Relaxed point defects in Zn2InSbN4 (Pmn21)

Each is one defect in a periodic cell, named by the atoms that it adds and removes. Nearby atoms may have rearranged, and its site needn't be the most stable one. Unless it was free, the lattice is the bulk crystal's, which may come from another functional.

Sb in place of one Zn atom (In8N32Sb9Zn15, charge +3), loosely relaxed in r2SCAN+rVV10:
64
Lattice="6.7695 5.7805 -5.4616 6.7695 -5.7805 -5.4616 -6.7695 5.7805 -5.4616" pbc="T T T"
N 6.774 4.868 -14.226
Zn 8.461 3.848 -13.652
Zn 5.063 3.858 -13.663
N 6.761 1.038 -11.653
N 1.778 3.803 -11.603
N 4.989 3.819 -11.633
N 8.548 3.793 -11.635
N 1.772 9.605 -11.635
N 3.353 0.918 -11.521
N 10.168 0.893 -11.497
N 3.373 6.694 -11.528
Sb 1.7 1.914 -10.951
Zn 8.462 1.9 -10.938
Zn 5.144 1.951 -10.92
Sb 3.452 4.823 -10.891
In 6.793 4.762 -10.935
Zn 1.692 7.693 -10.928
N 10.152 -1.051 -8.917
N 3.376 -1.041 -8.906
N 1.608 1.942 -8.934
N -1.598 1.973 -8.899
N 5.155 1.966 -8.907
N 8.372 1.979 -8.914
N 3.382 4.732 -8.914
N 1.612 7.747 -8.905
N -1.584 7.757 -8.903
N 6.764 -0.895 -8.759
N 0.007 4.879 -8.779
N 6.767 4.868 -8.764
Zn 8.445 -1.885 -8.275
Zn 5.086 -1.911 -8.2
Sb -0.063 0.975 -8.158
Sb 6.778 1.031 -8.204
In 10.137 1.004 -8.231
Zn -1.681 3.873 -8.205
Zn 1.689 3.931 -8.176
Zn 5.073 3.858 -8.202
Zn 8.467 3.86 -8.206
Sb 0.011 6.801 -8.188
In 3.376 6.789 -8.184
In 3.449 0.966 -8.131
N 6.803 -4.726 -6.194
N 4.994 -1.975 -6.173
N 0.01 1.053 -6.177
N 6.776 1.075 -6.205
N -1.78 3.837 -6.175
N 1.777 3.805 -6.173
N 4.979 3.812 -6.18
N 3.381 0.89 -6.003
Sb 3.374 -1.047 -5.458
In 6.698 -0.914 -5.461
Zn -1.7 1.931 -5.484
Zn 1.704 1.925 -5.466
Zn 5.08 1.921 -5.473
In 0.004 4.788 -5.461
Sb 3.382 4.758 -5.458
Zn 5.012 -3.844 -5.449
Sb -3.388 4.698 -5.427
In 6.745 4.685 -5.442
N 3.389 -1.07 -3.458
N -1.617 1.973 -3.441
N 1.616 1.974 -3.397
In 3.423 0.975 -2.857
Sb -0.012 1.007 -2.816

Sb in place of one Zn atom (In8N32Sb9Zn15, charge +1), loosely relaxed in r2SCAN+rVV10:
64
Lattice="6.7695 5.7805 -5.4616 6.7695 -5.7805 -5.4616 -6.7695 5.7805 -5.4616" pbc="T T T"
N 6.755 4.868 -14.219
Zn 5.054 3.857 -13.661
Zn 8.457 3.862 -13.675
N 6.792 1.063 -11.662
N 1.697 4.084 -11.722
N 3.558 0.731 -11.611
N 4.951 3.809 -11.626
N 8.538 3.799 -11.646
N 1.78 9.597 -11.626
N 10.171 0.914 -11.502
N 3.401 6.732 -11.498
Zn 5.104 1.9 -10.944
Zn 8.476 1.912 -10.938
Sb 1.849 2.017 -10.917
In 6.759 4.716 -10.904
Sb 3.385 4.834 -10.924
Zn 1.687 7.697 -10.943
In 0 10.532 -10.912
N 3.385 -1.067 -8.936
N 10.15 -1.046 -8.929
N -1.613 1.935 -8.89
N 5.14 1.97 -8.918
N 8.367 1.969 -8.912
N 3.355 4.735 -8.926
N 1.607 7.749 -8.914
N -1.591 7.762 -8.927
N 6.727 -0.874 -8.809
N 1.548 1.928 -8.756
N -0.016 4.895 -8.77
N 6.768 4.861 -8.742
Zn 8.42 -1.862 -8.29
Zn 5.086 -1.918 -8.201
In 3.411 0.957 -8.165
Sb 6.756 1.035 -8.213
In 10.131 0.993 -8.199
Zn -1.683 3.837 -8.206
Zn 1.66 3.894 -8.164
Zn 5.052 3.863 -8.208
Zn 8.464 3.851 -8.194
Sb 0.002 6.818 -8.194
In 3.372 6.78 -8.195
Sb -0.069 0.966 -8.09
N 6.829 -4.698 -6.172
N 4.988 -1.971 -6.167
N 6.743 1.127 -6.22
N -1.725 3.73 -6.175
N 4.986 3.847 -6.18
N -0.006 0.983 -6.105
N 1.782 3.815 -6.148
N 3.387 0.883 -6.019
Zn 5.069 -3.863 -5.456
Sb 3.368 -1.048 -5.47
In 6.681 -0.866 -5.465
Zn 1.696 1.912 -5.471
Zn 5.058 1.954 -5.494
Sb -3.326 4.652 -5.471
In -0.005 4.799 -5.495
Sb 3.383 4.779 -5.459
Zn -1.676 1.883 -5.431
N 3.385 -1.105 -3.48
N -1.599 1.955 -3.402
N 1.628 1.968 -3.407
In 3.435 0.938 -2.835
Sb 0.013 1.006 -2.759

Sb in place of one In atom (In7N32Sb9Zn16, charge +2), relaxed in r2SCAN+rVV10:
64
Lattice="6.7695 5.7805 -5.4616 6.7695 -5.7805 -5.4616 -6.7695 5.7805 -5.4616" pbc="T T T"
N 6.771 4.874 -14.218
Zn 5.072 3.873 -13.671
Zn 8.47 3.874 -13.671
N 6.772 1.03 -11.667
N 4.953 3.798 -11.634
N 8.59 3.798 -11.635
N 1.676 3.876 -11.583
N 1.775 9.589 -11.629
N 3.372 0.91 -11.488
N 10.171 0.909 -11.488
N 3.381 6.685 -11.514
Zn 1.673 1.876 -10.92
Zn 5.068 1.905 -10.931
Zn 8.475 1.905 -10.931
Sb 3.402 4.795 -10.893
In 6.772 4.769 -10.947
Zn 1.74 7.718 -10.919
In 0.002 10.567 -10.92
N 3.398 -1.056 -8.919
N 10.144 -1.058 -8.919
N -1.598 1.964 -8.9
N 1.6 1.964 -8.9
N 5.167 1.966 -8.885
N 8.376 1.966 -8.885
N 3.38 4.735 -8.908
N 0.003 4.903 -8.91
N -1.612 7.747 -8.902
N 1.616 7.747 -8.902
N 6.771 -0.911 -8.761
N 6.772 4.873 -8.789
Zn 5.084 -1.924 -8.24
Zn 8.457 -1.925 -8.241
Sb 0.001 1.011 -8.176
In 3.379 0.99 -8.213
Sb 6.771 1.009 -8.233
In 10.163 0.988 -8.215
Zn -1.719 3.836 -8.195
Zn 1.718 3.839 -8.197
Zn 5.089 3.873 -8.201
Zn 8.454 3.873 -8.201
In -3.386 6.782 -8.184
Sb 0.002 6.846 -8.196
In 3.391 6.782 -8.183
N 6.771 -4.738 -6.203
N 0.002 1.04 -6.178
N 6.77 0.96 -6.17
N -1.773 3.823 -6.18
N 1.777 3.822 -6.182
N 4.999 3.808 -6.168
N 5.099 -1.903 -6.122
N 3.392 0.905 -6.051
Zn 5.101 -3.907 -5.458
Sb 6.772 -0.95 -5.482
Zn -1.688 1.92 -5.47
Zn 1.692 1.919 -5.47
Zn 5.036 1.936 -5.459
Sb -3.385 4.763 -5.461
In 0.002 4.769 -5.463
Sb 3.389 4.761 -5.461
Sb 3.372 -0.986 -5.433
N 3.394 -1.046 -3.447
N -1.608 1.965 -3.431
N 1.612 1.965 -3.431
Sb 0.002 1.006 -2.742

Sb in place of one In atom (In7N32Sb9Zn16, charge +1, atomic moments summing to 0.7 μB), loosely relaxed in r2SCAN+rVV10:
64
Lattice="6.7695 5.7805 -5.4616 6.7695 -5.7805 -5.4616 -6.7695 5.7805 -5.4616" pbc="T T T"
N 6.772 4.886 -14.231
Zn 5.081 3.876 -13.667
Zn 8.462 3.875 -13.667
N 6.772 1.04 -11.653
N 1.749 3.85 -11.608
N 4.995 3.8 -11.632
N 8.548 3.8 -11.633
N 1.773 9.581 -11.627
N 3.377 0.909 -11.493
N 10.166 0.909 -11.492
N 3.389 6.686 -11.507
Zn 1.684 1.888 -10.923
Zn 5.072 1.91 -10.926
Zn 8.471 1.91 -10.925
Sb 3.425 4.781 -10.904
In 6.772 4.783 -10.935
Zn 1.729 7.701 -10.918
N 3.389 -1.052 -8.925
N 10.154 -1.052 -8.925
N -1.601 1.968 -8.901
N 1.605 1.968 -8.901
N 5.166 1.964 -8.882
N 8.377 1.964 -8.881
N 3.389 4.742 -8.912
N 0.002 4.91 -8.879
N -1.608 7.753 -8.899
N 1.612 7.752 -8.899
N 6.771 -0.909 -8.773
N 6.771 4.881 -8.776
Zn 5.077 -1.92 -8.237
Zn 8.465 -1.92 -8.237
Sb 0.002 1.019 -8.182
In 3.38 0.99 -8.206
Sb 6.771 1.006 -8.218
In 10.163 0.989 -8.207
Zn -1.717 3.849 -8.202
Zn 1.72 3.849 -8.202
Zn 5.088 3.871 -8.198
Zn 8.454 3.871 -8.198
In -3.385 6.787 -8.188
Sb 0.002 6.841 -8.185
In 3.389 6.787 -8.188
N 6.772 -4.733 -6.196
N 6.771 0.951 -6.162
N 0.002 1.052 -6.185
N -1.775 3.821 -6.181
N 1.78 3.82 -6.181
N 5.001 3.8 -6.165
N 5.024 -1.931 -6.146
N 3.385 0.905 -6.045
Zn 5.089 -3.894 -5.462
Sb 6.771 -1.014 -5.486
Zn -1.689 1.921 -5.471
Zn 1.693 1.921 -5.471
Zn 5.045 1.921 -5.456
Sb -3.388 4.762 -5.464
In 0.003 4.775 -5.473
Sb 3.392 4.761 -5.464
In 6.771 4.786 -5.465
Sb 3.349 -1 -5.442
N 3.384 -1.039 -3.45
N -1.606 1.966 -3.435
N 1.609 1.966 -3.435
Sb 0.002 1.015 -2.735

In in place of one N atom (In9N31Sb8Zn16, charge +2), loosely relaxed in r2SCAN+rVV10:
64
Lattice="6.7695 5.7805 -5.4616 6.7695 -5.7805 -5.4616 -6.7695 5.7805 -5.4616" pbc="T T T"
N 6.769 4.868 -14.253
Zn 5.122 3.845 -13.633
Zn 8.417 3.843 -13.634
N 1.871 3.778 -11.733
N 5.006 3.871 -11.621
N 8.533 3.871 -11.621
N 1.786 9.614 -11.627
N 3.385 0.931 -11.498
N 10.153 0.931 -11.498
N 6.77 1.124 -11.54
N 3.362 6.713 -11.483
Zn 1.717 1.918 -10.965
Zn 5.05 1.974 -10.961
Zn 8.488 1.975 -10.961
Sb 3.387 4.787 -10.941
In 6.769 4.782 -10.872
Zn 1.664 7.723 -10.888
In -0.002 3.816 -9.286
N 3.318 -1.017 -8.901
N 10.221 -1.018 -8.9
N -1.574 1.984 -8.857
N 1.573 1.984 -8.856
N 5.096 2.062 -8.934
N 8.442 2.062 -8.934
N 3.408 4.786 -8.932
N -1.562 7.761 -8.865
N 1.564 7.761 -8.866
N 6.769 -0.808 -8.673
N 6.769 4.916 -8.73
Zn 4.973 -1.944 -8.308
Zn 8.565 -1.944 -8.308
Sb 6.769 1.214 -8.311
In 3.433 0.972 -8.168
In 10.105 0.971 -8.169
Zn 5.105 3.932 -8.181
Zn 8.433 3.933 -8.182
In -3.349 6.83 -8.197
In 3.35 6.83 -8.197
Sb 0 0.928 -8.105
Sb 0.001 6.689 -8.125
Zn -2.226 3.659 -7.928
Zn 2.224 3.66 -7.93
N 4.898 -2.002 -6.271
In 6.769 -0.936 -6.261
N 6.769 1.176 -6.3
N 6.769 -4.701 -6.159
N 4.983 3.833 -6.164
N 0 1.058 -6.137
N -1.796 3.84 -6.055
N 1.796 3.84 -6.056
N 3.408 0.933 -6.021
Zn 5.052 -3.862 -5.505
Sb 3.382 -0.993 -5.479
In 6.77 4.797 -5.485
Zn -1.705 1.898 -5.433
Zn 1.704 1.898 -5.433
Zn 5.105 1.943 -5.424
Sb -3.433 4.823 -5.418
Sb 3.433 4.823 -5.418
In 0 4.854 -5.424
N 3.36 -0.995 -3.47
N -1.609 1.955 -3.433
N 1.609 1.955 -3.433
Sb 0 1.05 -2.698

In in place of one N atom (In9N31Sb8Zn16, charge +4), loosely relaxed in r2SCAN+rVV10:
64
Lattice="6.7695 5.7805 -5.4616 6.7695 -5.7805 -5.4616 -6.7695 5.7805 -5.4616" pbc="T T T"
N 6.769 4.948 -14.302
Zn 5.118 3.927 -13.673
Zn 8.42 3.928 -13.673
N 3.255 0.876 -11.571
N 10.283 0.876 -11.573
N 6.769 1.148 -11.639
N 1.808 3.855 -11.645
N 5.158 3.967 -11.587
N 8.381 3.964 -11.588
N 3.378 6.705 -11.558
N 1.768 9.59 -11.634
In 6.767 5.678 -11.254
Zn 4.859 1.76 -11.093
Zn 8.681 1.766 -11.095
Zn 1.653 1.971 -10.978
In -0.001 4.764 -10.892
Sb 3.412 4.79 -10.937
Zn 1.676 7.713 -10.917
In 6.77 3.147 -10.214
N 6.767 4.981 -8.97
N 3.368 -0.994 -8.907
N 10.17 -0.994 -8.907
N 5.247 2.022 -8.949
N 8.292 2.022 -8.947
N -1.618 2.054 -8.937
N 1.617 2.054 -8.936
N 3.379 4.768 -8.949
N -1.619 7.809 -8.882
N 1.618 7.808 -8.882
N 6.768 -0.915 -8.768
N -0.001 4.934 -8.737
Sb -0.001 1.095 -8.306
In 3.385 1.061 -8.254
In 10.153 1.062 -8.254
In 3.394 6.799 -8.258
Zn 5.056 -1.868 -8.197
Zn 8.481 -1.868 -8.197
Zn -1.69 3.938 -8.214
Zn 1.689 3.938 -8.214
Sb -0.001 6.859 -8.219
Sb 6.77 0.947 -8.108
Zn 4.989 3.95 -8.139
Zn 8.549 3.95 -8.139
N 6.769 -4.71 -6.241
N 4.959 -1.926 -6.183
N 4.999 3.809 -6.172
N -1.785 3.884 -6.182
N 1.785 3.883 -6.182
N 3.392 0.925 -6.097
N 6.769 1.035 -6.135
Zn 5.114 -3.81 -5.517
Sb 3.355 -0.99 -5.475
Zn 5.094 1.932 -5.455
In 0 4.827 -5.46
In 6.768 4.81 -5.519
Zn -1.962 2.091 -5.413
Zn 1.966 2.091 -5.411
Sb -3.426 4.775 -5.443
Sb 3.425 4.775 -5.443
N 3.389 -1.012 -3.487
N -1.607 2.022 -3.478
N 1.606 2.022 -3.478
In 3.375 1.019 -2.795
Sb 0 1.091 -2.759

In in place of one N atom (In9N31Sb8Zn16, charge -2), loosely relaxed in r2SCAN+rVV10:
64
Lattice="6.7695 5.7805 -5.4616 6.7695 -5.7805 -5.4616 -6.7695 5.7805 -5.4616" pbc="T T T"
N 6.628 4.789 -14.147
Zn 8.416 3.932 -13.688
Zn 4.953 3.862 -13.592
Zn 1.766 1.97 -11.828
N 1.776 4.003 -11.837
N 3.46 0.863 -11.705
N 8.544 3.776 -11.655
N 6.747 1.122 -11.614
N 4.909 3.796 -11.567
N 1.733 9.618 -11.593
N 10.15 0.933 -11.492
N 3.346 6.721 -11.469
In 6.742 4.706 -10.961
Zn 5 1.9 -10.863
Zn 8.459 1.903 -10.89
Sb 3.341 4.813 -10.875
Zn 1.659 7.722 -10.908
In 0.025 4.754 -10.848
In -0.021 10.612 -10.848
In 1.784 2.28 -9.398
N 3.433 -1.173 -8.909
N 10.126 -1.034 -8.947
N 8.377 1.958 -8.875
N 3.445 4.941 -8.869
N -1.659 7.83 -8.928
N 1.555 7.798 -8.888
N 6.73 -0.873 -8.819
N -1.729 1.911 -8.846
N 5.22 1.935 -8.848
N 6.753 4.773 -8.813
N -0.113 5.037 -8.701
Zn 8.41 -1.857 -8.381
Zn 5.143 -1.924 -8.173
Sb 6.8 1.008 -8.154
In 10.097 0.965 -8.15
Zn -1.692 3.803 -8.171
Zn 5.029 3.834 -8.199
Zn 8.425 3.836 -8.15
In 3.367 6.959 -8.166
Sb -0.073 0.972 -8.121
Zn 1.659 4.282 -8.061
Sb -0.074 6.94 -8.147
In 3.478 0.867 -8.05
N 6.741 -4.753 -6.282
N 6.757 1.027 -6.159
N -1.818 3.83 -6.16
N 4.993 3.838 -6.174
N 5.028 -1.999 -6.149
N -0.072 0.995 -6.081
N 1.745 3.84 -6.115
N 3.402 0.847 -5.856
Zn -1.746 1.947 -5.472
Zn 1.651 1.894 -5.489
Zn 5.102 1.952 -5.48
In -0.068 4.834 -5.5
Sb 3.393 4.789 -5.465
Zn 5.109 -3.892 -5.408
Sb 3.386 -1.12 -5.439
Sb -3.417 4.798 -5.446
N 3.359 -1.192 -3.457
N -1.616 2.019 -3.47
N 1.574 1.915 -3.342
In 3.438 0.87 -2.959
Sb -0.108 0.912 -2.823

In in place of one N atom (In9N31Sb8Zn16, charge +3, atomic moments summing to 0.7 μB), loosely relaxed in r2SCAN+rVV10:
64
Lattice="6.7695 5.7805 -5.4616 6.7695 -5.7805 -5.4616 -6.7695 5.7805 -5.4616" pbc="T T T"
N 6.769 4.95 -14.343
Zn 5.134 3.94 -13.68
Zn 8.404 3.94 -13.681
N 3.279 0.865 -11.571
N 10.258 0.864 -11.572
N 6.769 1.152 -11.64
N 1.809 3.864 -11.647
N 5.149 3.954 -11.592
N 8.391 3.953 -11.593
N 3.388 6.713 -11.56
N 1.789 9.578 -11.611
In 6.771 5.774 -11.245
Zn 4.871 1.784 -11.088
Zn 8.667 1.786 -11.089
Zn 1.664 1.963 -11.008
In 0 4.767 -10.894
Sb 3.418 4.796 -10.94
Zn 1.682 7.704 -10.915
In 6.769 3.228 -10.203
N 5.242 2.022 -8.959
N 8.294 2.023 -8.959
N -1.638 2.066 -8.996
N 1.635 2.065 -8.995
N 3.38 4.77 -8.952
N 3.376 -0.993 -8.903
N 10.163 -0.993 -8.902
N -1.617 7.808 -8.882
N 1.616 7.808 -8.883
N 6.769 -0.906 -8.779
N 6.769 4.883 -8.765
N 0 4.937 -8.738
Sb -0.002 1.116 -8.339
In 3.373 1.069 -8.259
In 10.164 1.07 -8.26
In 3.387 6.796 -8.252
Zn 5.063 -1.867 -8.195
Zn 8.475 -1.866 -8.194
Zn -1.691 3.925 -8.223
Zn 1.691 3.925 -8.223
Sb -0.001 6.861 -8.216
Sb 6.768 0.96 -8.125
Zn 4.975 3.938 -8.113
Zn 8.562 3.939 -8.113
N 6.769 -4.704 -6.255
N 4.96 -1.917 -6.186
N -1.774 3.863 -6.182
N 1.774 3.863 -6.183
N 3.382 0.932 -6.097
N 6.769 1.039 -6.147
N 4.98 3.797 -6.15
In 6.769 4.81 -5.551
Zn 5.103 -3.818 -5.548
Sb 3.352 -0.986 -5.479
Zn 5.086 1.923 -5.453
In 0 4.831 -5.471
Zn -1.913 2.063 -5.397
Zn 1.912 2.062 -5.397
Sb -3.407 4.766 -5.436
Sb 3.407 4.766 -5.436
N 3.389 -1.01 -3.49
N -1.614 2.019 -3.447
N 1.614 2.02 -3.447
In 3.381 1.016 -2.79
Sb 0 1.059 -2.777

In in place of one N atom (In9N31Sb8Zn16, charge +1, atomic moments summing to 0.7 μB), loosely relaxed in r2SCAN+rVV10:
64
Lattice="6.7695 5.7805 -5.4616 6.7695 -5.7805 -5.4616 -6.7695 5.7805 -5.4616" pbc="T T T"
N 6.769 4.915 -14.233
Zn 5.106 3.904 -13.627
Zn 8.433 3.904 -13.628
N 1.873 3.77 -11.762
N 6.769 1.145 -11.561
N 5.003 3.873 -11.611
N 8.535 3.874 -11.611
N 1.772 9.622 -11.635
N 3.386 0.93 -11.51
N 10.152 0.93 -11.51
N 3.356 6.7 -11.471
Zn 5.049 1.972 -10.952
Zn 8.49 1.973 -10.952
Zn 1.708 1.938 -10.95
Sb 3.372 4.771 -10.935
In 6.769 4.811 -10.903
Zn 1.661 7.726 -10.907
In 0 10.585 -10.922
In 0 4.136 -8.97
N 3.358 -1.048 -8.912
N 10.181 -1.048 -8.91
N -1.662 1.905 -8.89
N 1.661 1.904 -8.889
N 5.11 2.033 -8.926
N 8.428 2.033 -8.926
N 3.397 4.774 -8.923
N -1.597 7.836 -8.882
N 1.598 7.836 -8.882
N 6.769 4.904 -8.753
N 6.769 -0.846 -8.75
Zn 5.033 -1.947 -8.321
Zn 8.505 -1.946 -8.32
Sb 6.769 1.141 -8.305
In 3.458 0.921 -8.16
In 10.08 0.922 -8.16
Sb 0 1.015 -8.155
Zn 5.115 3.911 -8.19
Zn 8.422 3.912 -8.191
In -3.347 6.834 -8.202
In 3.348 6.833 -8.201
Sb 0.001 6.834 -8.149
Zn -2.247 3.569 -7.946
Zn 2.247 3.569 -7.945
N 4.894 -2.012 -6.301
N 6.769 1.144 -6.306
N 6.769 -4.705 -6.161
N 0 1.08 -6.172
N 4.997 3.842 -6.172
N -1.825 3.824 -6.066
N 1.825 3.824 -6.065
In 6.768 -0.971 -6.048
N 3.414 0.919 -6.009
Zn 5.061 -3.843 -5.489
Sb 3.397 -1.009 -5.474
In 0 4.843 -5.509
Zn -1.702 1.892 -5.438
Zn 1.702 1.892 -5.437
Zn 5.109 1.945 -5.445
Sb -3.438 4.822 -5.426
Sb 3.438 4.822 -5.424
N 3.372 -1.006 -3.461
N -1.603 1.936 -3.438
N 1.603 1.937 -3.438
Sb 0 1.031 -2.696

In in place of one N atom (In9N31Sb8Zn16, charge -1, atomic moments summing to 0.6 μB), loosely relaxed in r2SCAN+rVV10:
64
Lattice="6.7695 5.7805 -5.4616 6.7695 -5.7805 -5.4616 -6.7695 5.7805 -5.4616" pbc="T T T"
N 6.651 4.808 -14.165
Zn 8.419 3.925 -13.685
Zn 4.974 3.866 -13.605
Zn 1.735 1.98 -11.829
N 1.769 4.01 -11.829
N 3.429 0.869 -11.679
N 8.543 3.778 -11.652
N 6.742 1.109 -11.618
N 4.915 3.798 -11.579
N 1.737 9.617 -11.594
N 10.144 0.923 -11.494
N 3.348 6.722 -11.473
In 6.742 4.707 -10.961
Zn 4.999 1.9 -10.871
Zn 8.455 1.902 -10.896
In 0.011 4.766 -10.87
Sb 3.345 4.813 -10.892
Zn 1.66 7.719 -10.911
In -0.025 10.604 -10.866
In 1.821 2.296 -9.397
N 3.417 -1.141 -8.914
N 10.128 -1.044 -8.947
N -1.721 1.911 -8.852
N 5.225 1.93 -8.857
N 8.384 1.958 -8.881
N 3.427 4.91 -8.88
N -1.647 7.816 -8.916
N 1.559 7.79 -8.89
N 6.728 -0.876 -8.81
N 6.747 4.778 -8.812
N -0.095 5.009 -8.712
Zn 8.41 -1.853 -8.372
Zn 5.125 -1.916 -8.176
Sb 6.807 1.011 -8.16
In 10.103 0.964 -8.157
Zn -1.698 3.799 -8.175
Zn 5.031 3.825 -8.206
Zn 8.424 3.834 -8.153
In 3.368 6.941 -8.169
Sb -0.071 0.983 -8.114
Sb -0.063 6.921 -8.15
In 3.496 0.882 -8.019
Zn 1.667 4.329 -8.033
N 6.724 -4.76 -6.293
N 5.015 -1.997 -6.15
N 6.757 1.034 -6.163
N -1.814 3.831 -6.161
N 4.988 3.829 -6.178
N -0.072 0.998 -6.074
N 1.747 3.838 -6.11
N 3.407 0.845 -5.837
Zn -1.747 1.945 -5.473
Zn 1.655 1.888 -5.481
Zn 5.105 1.949 -5.471
Sb -3.415 4.792 -5.453
In -0.068 4.831 -5.485
Sb 3.397 4.785 -5.463
Zn 5.104 -3.892 -5.414
Sb 3.381 -1.12 -5.427
N -1.625 2.016 -3.466
N 3.359 -1.183 -3.445
N 1.571 1.919 -3.336
In 3.433 0.879 -2.943
Sb -0.109 0.915 -2.831

In in place of one Zn atom (In9N32Sb8Zn15, charge +1), loosely relaxed in r2SCAN+rVV10:
64
Lattice="6.7695 5.7805 -5.4616 6.7695 -5.7805 -5.4616 -6.7695 5.7805 -5.4616" pbc="T T T"
N 6.772 4.873 -14.227
Zn 5.066 3.862 -13.662
Zn 8.465 3.86 -13.672
N 6.776 1.056 -11.652
N 1.771 3.917 -11.65
N 4.976 3.816 -11.63
N 8.553 3.798 -11.645
N 1.781 9.607 -11.633
N 3.452 0.866 -11.548
N 10.15 0.899 -11.499
N 3.392 6.716 -11.518
In 1.701 1.926 -10.951
Zn 5.103 1.924 -10.929
Zn 8.467 1.908 -10.935
Sb 3.41 4.82 -10.915
In 6.779 4.752 -10.938
Zn 1.698 7.703 -10.94
N 3.386 -1.049 -8.922
N 10.155 -1.046 -8.922
N -1.59 1.963 -8.9
N 5.153 1.964 -8.903
N 8.375 1.971 -8.907
N 3.377 4.738 -8.921
N 1.608 7.748 -8.911
N -1.596 7.754 -8.905
N 6.76 -0.892 -8.775
N 1.614 1.959 -8.818
N 0.001 4.888 -8.772
N 6.766 4.858 -8.781
Zn 5.086 -1.917 -8.203
Zn 8.449 -1.889 -8.238
Sb -0.02 0.995 -8.151
In 3.415 0.972 -8.151
Sb 6.771 1.028 -8.2
In 10.152 1.004 -8.218
Zn -1.679 3.861 -8.206
Zn 1.685 3.894 -8.178
Zn 5.066 3.861 -8.207
Zn 8.462 3.861 -8.203
Sb 0.006 6.809 -8.187
In 3.376 6.786 -8.191
N 6.707 -4.782 -6.218
N 5.001 -1.97 -6.169
N 0.003 1.031 -6.16
N 6.768 1.087 -6.203
N -1.763 3.808 -6.175
N 1.775 3.811 -6.155
N 4.973 3.806 -6.178
N 3.383 0.886 -6.005
Zn 5.048 -3.865 -5.468
Sb 3.381 -1.043 -5.46
In 6.734 -0.927 -5.465
Zn -1.689 1.922 -5.471
Zn 1.696 1.917 -5.458
Zn 5.07 1.92 -5.473
Sb -3.366 4.729 -5.457
In 6.75 4.73 -5.459
In 0 4.796 -5.472
Sb 3.381 4.763 -5.458
N 3.389 -1.079 -3.464
N -1.617 1.967 -3.442
N 1.605 1.963 -3.397
Sb -0.023 0.994 -2.771
In 3.41 0.966 -2.805

In in place of one Sb atom (In9N32Sb7Zn16, charge -2), relaxed in r2SCAN+rVV10:
64
Lattice="6.7695 5.7805 -5.4616 6.7695 -5.7805 -5.4616 -6.7695 5.7805 -5.4616" pbc="T T T"
N 6.769 4.775 -14.237
Zn 5.105 3.871 -13.678
Zn 8.433 3.873 -13.677
In 3.423 6.792 -13.674
N 6.77 1.053 -11.651
N 1.773 3.833 -11.641
N 4.978 3.798 -11.627
N 8.561 3.797 -11.628
N 1.781 9.596 -11.637
N 3.393 0.89 -11.512
N 10.146 0.889 -11.512
N 3.377 6.68 -11.504
In 6.77 4.809 -10.964
Zn 1.692 1.918 -10.915
Zn 5.068 1.911 -10.919
Zn 8.472 1.911 -10.919
In 0 4.774 -10.904
Sb 3.384 4.765 -10.919
Zn 1.698 7.699 -10.936
In 0 10.579 -10.88
N -1.698 2.035 -8.951
N 1.697 2.034 -8.951
N 3.391 -1.055 -8.918
N 10.148 -1.056 -8.918
N 5.172 1.951 -8.889
N 8.368 1.951 -8.889
N 3.408 4.755 -8.923
N -1.616 7.723 -8.903
N 1.615 7.723 -8.903
N 6.769 -0.901 -8.785
N 6.769 4.858 -8.77
N 0 4.884 -8.748
Zn 5.08 -1.906 -8.202
Zn 8.458 -1.906 -8.203
In -0.001 1.044 -8.175
In 3.347 1.013 -8.211
Sb 6.77 1.009 -8.185
Zn -1.71 3.843 -8.209
Zn 1.707 3.843 -8.211
Zn 5.08 3.858 -8.207
Zn 8.458 3.858 -8.207
Sb 0 6.804 -8.192
In 3.389 6.778 -8.197
N 6.768 -4.734 -6.214
N 4.996 -1.946 -6.179
N 6.77 1.041 -6.184
N -1.784 3.816 -6.162
N 1.784 3.815 -6.163
N 4.988 3.815 -6.175
N 3.392 0.9 -6.041
N 0 1.054 -6.047
Zn 5.081 -3.864 -5.453
Sb 3.384 -1.015 -5.459
Zn -1.677 1.901 -5.467
Zn 1.677 1.901 -5.467
Zn 5.071 1.918 -5.474
Sb -3.387 4.761 -5.454
In 0.001 4.775 -5.487
Sb 3.387 4.76 -5.454
N 3.361 -1.025 -3.463
N -1.615 1.979 -3.412
N 1.614 1.979 -3.412
Sb 0 1.006 -2.754
In 3.38 0.998 -2.736

In in place of one Sb atom (In9N32Sb7Zn16, charge -1, atomic moments summing to 0.8 μB), relaxed in r2SCAN+rVV10:
64
Lattice="6.7695 5.7805 -5.4616 6.7695 -5.7805 -5.4616 -6.7695 5.7805 -5.4616" pbc="T T T"
N 6.769 4.771 -14.24
Zn 5.093 3.875 -13.677
Zn 8.445 3.876 -13.676
In 3.405 6.793 -13.668
N 6.77 1.051 -11.647
N 1.775 3.828 -11.641
N 4.983 3.803 -11.631
N 8.556 3.804 -11.632
N 1.781 9.596 -11.636
N 3.397 0.891 -11.512
N 10.142 0.892 -11.511
N 3.376 6.682 -11.498
In 6.769 4.805 -10.95
Zn 1.696 1.917 -10.924
Zn 5.07 1.913 -10.921
Zn 8.469 1.913 -10.92
In 0 4.775 -10.916
Sb 3.384 4.764 -10.924
Zn 1.696 7.701 -10.938
In 0 10.58 -10.902
N -1.699 2.022 -8.954
N 1.698 2.022 -8.955
N 3.388 -1.054 -8.918
N 10.151 -1.054 -8.918
N 5.173 1.957 -8.891
N 8.366 1.957 -8.891
N 3.394 4.746 -8.922
N -1.608 7.734 -8.903
N 1.607 7.734 -8.903
N 6.769 -0.903 -8.781
N 0 4.874 -8.753
N 6.769 4.861 -8.763
Zn 5.08 -1.907 -8.204
Zn 8.458 -1.907 -8.204
In 3.364 1.013 -8.207
Sb 6.77 1.011 -8.184
In 0.001 1.062 -8.158
Zn -1.706 3.841 -8.205
Zn 1.706 3.841 -8.206
Zn 5.079 3.862 -8.207
Zn 8.46 3.862 -8.207
Sb 0 6.799 -8.183
In 3.386 6.778 -8.196
N 6.769 -4.731 -6.207
N 4.995 -1.953 -6.179
N 6.769 1.043 -6.182
N -1.781 3.811 -6.166
N 1.781 3.811 -6.167
N 4.988 3.816 -6.174
N 3.394 0.902 -6.037
N 0 1.058 -6.045
Zn 5.075 -3.864 -5.461
Sb 3.385 -1.016 -5.463
Zn -1.682 1.898 -5.465
Zn 1.682 1.899 -5.465
Zn 5.074 1.92 -5.477
Sb -3.385 4.76 -5.458
In 0 4.774 -5.482
Sb 3.385 4.76 -5.459
N 3.376 -1.036 -3.461
N -1.618 1.976 -3.412
N 1.617 1.976 -3.412
Sb 0 1.008 -2.75
In 3.382 0.997 -2.736
